Relaxed crystal structures

Cu2ZnGeSe4 (P-42c), relaxed in r2SCAN:
{"group": "P-42c", "cell": {"a": 5.591, "c": 11.141}, "sites": [["Ge", "2e", 0, 0, 0], ["Cu", "2f", 0.5, 0.5, 0], ["Zn", "2d", 0, 0.5, 0.25], ["Cu", "2b", 0.5, 0, 0.25], ["Se", "8n", 0.257, 0.2484, 0.1239]]}

LiCu2AsSe4 (I-4), relaxed in r2SCAN:
{"group": "I-4", "cell": {"a": 5.581, "c": 11.255}, "sites": [["Cu", "2a", 0, 0, 0], ["Cu", "2c", 0, 0.5, 0.25], ["Li", "2d", 0, 0.5, 0.75], ["As", "2b", 0, 0, 0.5], ["Se", "8g", 0.2409, 0.2562, 0.3764]]}
